Relaxed point defects in CaWO4 (I41/a)

Each is one defect in a periodic cell, named by the atoms that it adds and removes. Nearby atoms may have rearranged, and its site needn't be the most stable one. Unless it was free, the lattice is the bulk crystal's, which may come from another functional.

One interstitial H atom (Ca10HO40W10, atomic moments summing to 0.9 μB), loosely relaxed in r2SCAN:
61
Lattice="-7.8645 -2.6215 5.669 -7.8645 -2.6215 -5.669 2.6215 -7.8645 5.669" pbc="T T T"
H -7.721 -3.667 -3.835
O -7.181 -2.909 -3.484
O -6.037 -5.275 -2.385
O -4.49 -2.573 -2.393
W -5.215 -6.547 -1.425
Ca -7.864 -3.943 -1.336
O -6.455 -7.365 -0.423
O -9.195 -5.735 -0.442
O -3.953 -5.741 -0.435
O -9.218 -8.339 0.435
O -11.717 -4.748 0.437
O -6.493 -4.748 0.45
O -3.99 -3.097 0.418
O -6.552 -10 0.526
O -3.878 -8.389 0.499
O -9.2 -3.11 0.485
W -10.474 -9.178 1.402
W -5.263 -9.057 1.448
Ca -13.026 -6.571 1.386
Ca -2.608 -6.558 1.419
Ca -7.876 -6.544 1.429
W -10.489 -3.908 1.441
W -5.229 -3.929 1.42
Ca -2.634 -1.268 1.412
O -0.758 -2.593 2.348
O -9.659 -10.429 2.393
O -11.298 -7.925 2.388
O -6.153 -7.806 2.41
O -9.699 -5.179 2.428
O -4.401 -5.185 2.399
O -6.037 -2.656 2.387
O -3.519 -8.02 3.229
O -7.058 -5.185 3.24
O -12.27 -10.442 3.268
O -7.026 -10.411 3.317
O -8.715 -7.898 3.295
O -1.774 -5.161 3.255
O -3.402 -2.659 3.277
Ca -5.266 -6.546 4.234
W -7.854 -3.917 4.23
Ca -10.479 -11.788 4.27
W -2.632 -9.172 4.281
W -7.859 -9.143 4.267
Ca 0.058 -6.557 4.309
Ca -10.484 -6.547 4.265
W -2.603 -3.928 4.256
O -3.914 -9.999 5.224
O -1.359 -8.327 5.235
O -3.865 -4.764 5.221
O -9.1 -4.733 5.233
O -6.544 -3.151 5.166
O -9.1 -9.984 5.254
O -6.608 -8.331 5.268
O -9.121 -7.355 6.114
O -3.859 -7.381 6.074
O -6.575 -5.745 6.113
Ca -5.234 -9.16 7.099
W -7.845 -6.551 7.084
O -8.701 -10.528 8.097
O -7.036 -7.795 8.088
O -6.053 -10.502 8.939

One interstitial H atom (Ca24HO96W24, charge +1), loosely relaxed in r2SCAN:
145
Lattice="7.8645 7.8645 5.669 7.8645 -7.8645 -5.669 -5.243 5.243 -11.3381" pbc="T T T"
W 2.611 -1.267 -15.521
O 3.345 -2.871 -14.715
O 1.786 0.038 -14.645
O 4.277 -0.303 -13.858
W 5.232 -1.363 -12.74
Ca 2.61 1.333 -12.749
O 3.974 -2.177 -11.757
O 1.272 -0.487 -11.781
O 6.49 -0.468 -11.822
O -1.24 3.107 -11.802
O 3.99 3.106 -11.774
O 3.997 0.47 -10.962
O 6.503 -3.086 -10.912
O 1.283 2.116 -10.903
O 6.527 2.13 -10.912
O -1.276 5.741 -10.897
O 3.979 5.732 -10.908
O 9.243 5.843 -10.86
W 5.244 1.307 -9.965
Ca -2.51 3.874 -9.962
W 5.256 -3.912 -9.916
Ca 2.618 -1.305 -9.909
Ca 7.876 -1.278 -9.93
W 0.016 1.295 -9.932
Ca 2.616 3.934 -9.924
Ca 7.815 3.946 -9.928
W -0.018 6.565 -9.918
W 5.242 6.551 -9.932
H 10.638 4.183 -9.265
O 6.064 0.069 -8.965
O 4.446 2.568 -8.973
O 9.782 2.777 -9.015
O 6.08 -5.161 -8.929
O 4.431 -2.659 -8.939
O 0.819 0.032 -8.946
O -0.787 2.561 -8.947
O 0.779 5.291 -8.94
O 6.061 5.295 -8.941
O -0.862 7.803 -8.925
O 4.429 7.811 -8.949
O 7.058 -2.623 -8.086
O 3.441 0.052 -8.085
O 8.703 0.134 -8.096
O 1.822 2.578 -8.07
O 7.094 2.616 -8.054
O 3.422 5.283 -8.076
O 8.738 5.351 -8.093
O 1.795 7.823 -8.077
O 7.067 7.831 -8.066
O -1.858 5.224 -8.04
W 7.857 -3.909 -7.116
Ca 5.236 -1.301 -7.098
W 2.628 1.308 -7.094
W 7.854 1.331 -7.068
Ca 0.017 3.92 -7.076
Ca 5.23 3.936 -7.088
W 2.619 6.559 -7.103
W 7.868 6.565 -7.085
Ca 0.019 9.197 -7.101
Ca 5.251 9.167 -7.115
Ca 10.477 3.88 -6.918
O 6.595 -4.713 -6.134
O 3.876 -3.113 -6.117
O 9.123 -3.137 -6.107
O 1.358 0.502 -6.115
O 6.575 0.499 -6.126
O -1.352 2.129 -6.102
O 3.891 2.125 -6.118
O 9.132 2.121 -6.085
O 6.607 5.734 -6.119
O 1.35 5.774 -6.108
O 3.881 7.367 -6.121
O 1.38 11.053 -6.114
O 9.094 -5.781 -5.207
O 6.599 -2.114 -5.238
O 3.879 -0.495 -5.241
O 9.113 -0.504 -5.238
O 1.358 3.137 -5.228
O 6.598 3.116 -5.231
O 11.855 3.099 -5.192
O 3.881 4.751 -5.233
O 9.113 4.756 -5.211
O 1.368 8.442 -5.214
O 6.611 8.356 -5.242
O 3.929 9.966 -5.245
Ca 5.217 -3.902 -4.281
Ca 10.487 -3.926 -4.262
W 2.614 -1.312 -4.267
Ca 0.007 1.32 -4.259
Ca 5.235 1.312 -4.256
Ca 5.237 6.558 -4.257
W 7.862 -1.322 -4.244
Ca 10.483 1.293 -4.232
W 2.62 3.947 -4.244
W 7.848 3.931 -4.236
W 2.647 9.229 -4.245
O 3.434 -2.572 -3.287
O 8.686 -2.593 -3.272
O 1.8 -0.054 -3.277
O 7.052 -0.048 -3.275
O 12.293 -0.041 -3.273
O 3.433 2.674 -3.275
O 8.665 2.665 -3.265
O 1.805 5.218 -3.272
O 7.031 5.196 -3.265
O 3.427 7.947 -3.271
O 6.07 -2.567 -2.422
O 11.294 -2.592 -2.401
O 9.667 -0.058 -2.396
O 4.431 -0.036 -2.405
O 0.82 2.677 -2.396
O 6.046 2.673 -2.397
O 11.295 2.668 -2.395
O 4.416 5.203 -2.396
O 9.663 5.193 -2.403
O 6.055 7.91 -2.4
O 4.444 10.437 -2.393
W 5.256 -1.304 -1.442
W 10.489 -1.318 -1.42
Ca 2.626 1.306 -1.441
Ca 7.858 1.315 -1.416
Ca 13.1 1.334 -1.442
W 5.228 3.934 -1.418
W 10.476 3.932 -1.42
Ca 2.618 6.564 -1.416
Ca 7.856 6.554 -1.418
W 5.249 9.172 -1.411
O 1.285 -0.52 -0.468
O 6.512 -0.502 -0.448
O 11.755 -0.495 -0.449
O 3.963 3.118 -0.435
O 9.217 3.114 -0.437
O 6.492 4.744 -0.438
O 3.972 8.367 -0.44
O 6.494 2.129 0.444
O 11.754 2.121 0.434
O 3.969 5.742 0.442
O 9.215 5.74 0.422
O 6.499 7.371 0.432
Ca 7.86 3.933 1.406
W 5.239 6.559 1.413
O 6.06 5.305 2.399
O 8.679 5.27 3.246
O 7.059 7.857 3.265
W 7.885 6.568 4.202

One interstitial H atom (Ca24HO96W24, charge -1), loosely relaxed in r2SCAN:
145
Lattice="7.8645 7.8645 5.669 7.8645 -7.8645 -5.669 -5.243 5.243 -11.3381" pbc="T T T"
W 2.621 -1.314 -15.591
O 3.425 -2.589 -14.62
O 1.807 -0.057 -14.605
O 4.435 -0.058 -13.769
W 5.236 -1.269 -12.719
Ca 2.646 1.311 -12.744
O 3.788 3.211 -11.899
O 3.975 -2.134 -11.773
O 1.285 -0.513 -11.774
O 6.55 -0.453 -11.79
O -1.267 3.126 -11.761
O 6.23 2.474 -11.277
O 4.142 0.476 -11.014
O 6.502 -3.099 -10.891
O 1.261 2.105 -10.891
O 9.221 5.743 -10.903
O -1.274 5.758 -10.88
O 3.95 5.767 -10.858
H 7.178 1.11 -10.021
W 5.449 1.269 -10.002
Ca 7.803 3.926 -9.982
W 5.241 -3.937 -9.924
Ca 2.682 -1.268 -9.921
Ca 7.806 -1.24 -9.885
W -0.008 1.313 -9.907
Ca 2.662 3.891 -9.922
Ca -2.611 3.953 -9.906
W 0.008 6.563 -9.911
W 5.258 6.565 -9.928
O 4.563 2.492 -9.003
O 9.674 2.565 -8.962
O 6.058 -5.198 -8.944
O 4.41 -2.706 -8.925
O 5.856 -0.147 -8.907
O 0.797 0.039 -8.941
O -0.812 2.587 -8.927
O 0.807 5.289 -8.933
O 6.056 5.303 -8.932
O -0.795 7.843 -8.946
O 4.447 7.819 -8.937
O 7.055 -2.683 -8.059
O 1.829 2.576 -8.067
O 8.671 5.278 -8.072
O 1.818 7.812 -8.069
O 3.338 -0.002 -8
O 8.661 0.044 -8.039
O 7.074 2.567 -8.046
O -1.823 5.332 -8.032
O 3.422 5.272 -8.043
O 7.067 7.824 -8.048
W 7.87 -3.939 -7.082
Ca 5.221 -1.319 -7.07
W 2.604 1.309 -7.055
Ca 5.242 3.904 -7.109
Ca 10.483 3.93 -7.091
Ca 0.004 3.954 -7.074
W 7.879 6.547 -7.083
W 2.625 6.555 -7.073
Ca -0.033 9.234 -7.081
Ca 5.252 9.172 -7.081
W 7.876 1.313 -7.047
O 6.603 -4.741 -6.096
O 3.875 -3.107 -6.094
O 9.144 -3.119 -6.12
O 1.323 0.513 -6.076
O 6.604 0.504 -6.075
O -1.356 2.132 -6.102
O 3.901 2.112 -6.102
O 9.153 2.127 -6.086
O 1.362 5.746 -6.09
O 6.613 5.736 -6.104
O 3.917 7.357 -6.113
O 1.356 10.996 -6.104
O 1.438 8.362 -5.284
O 9.125 -5.739 -5.236
O 6.592 -2.115 -5.229
O 3.884 -0.492 -5.205
O 9.136 -0.503 -5.226
O 1.356 3.124 -5.229
O 6.616 3.122 -5.23
O 11.845 3.109 -5.235
O 3.895 4.738 -5.227
O 9.148 4.748 -5.22
O 6.595 8.365 -5.222
O 3.922 10.007 -5.23
Ca 10.494 -3.919 -4.264
Ca 5.251 6.547 -4.255
W 2.655 9.181 -4.263
Ca 5.253 -3.923 -4.239
W 2.617 -1.309 -4.235
W 7.866 -1.318 -4.25
Ca -0.009 1.313 -4.244
Ca 5.249 1.313 -4.238
Ca 10.491 1.287 -4.219
W 2.621 3.94 -4.249
W 7.881 3.935 -4.248
O 3.432 -2.574 -3.258
O 8.646 -2.63 -3.324
O 1.81 -0.04 -3.258
O 12.349 0.007 -3.316
O 3.43 2.672 -3.27
O 8.68 2.664 -3.266
O 1.813 5.207 -3.272
O 7.059 5.195 -3.269
O 3.445 7.907 -3.273
O 7.06 -0.061 -3.249
O 11.296 -2.486 -2.513
O 6.051 -2.576 -2.378
O 9.724 -0.079 -2.364
O 4.43 -0.038 -2.383
O 0.815 2.661 -2.398
O 6.061 2.66 -2.391
O 11.293 2.664 -2.385
O 4.443 5.195 -2.404
O 9.673 5.197 -2.395
O 6.057 7.916 -2.392
O 4.433 10.447 -2.398
W 5.242 -1.307 -1.404
Ca 2.626 1.318 -1.411
Ca 7.899 1.271 -1.411
Ca 13.097 1.329 -1.412
W 5.253 3.932 -1.418
W 10.486 3.937 -1.412
Ca 2.626 6.557 -1.423
Ca 7.874 6.556 -1.414
W 5.244 9.183 -1.415
W 10.51 -1.358 -1.341
O 1.274 -0.492 -0.433
O 6.486 -0.492 -0.408
O 11.715 -0.327 -0.438
O 3.982 3.125 -0.444
O 9.214 3.129 -0.438
O 6.523 4.74 -0.442
O 3.974 8.371 -0.448
O 6.511 2.125 0.437
O 3.994 5.751 0.404
O 6.515 7.361 0.43
O 11.756 2.185 0.457
O 9.216 5.748 0.451
Ca 7.865 3.926 1.426
W 5.245 6.558 1.411
O 6.071 5.3 2.395
O 8.682 5.292 3.282
O 7.068 7.829 3.283
W 7.872 6.561 4.259
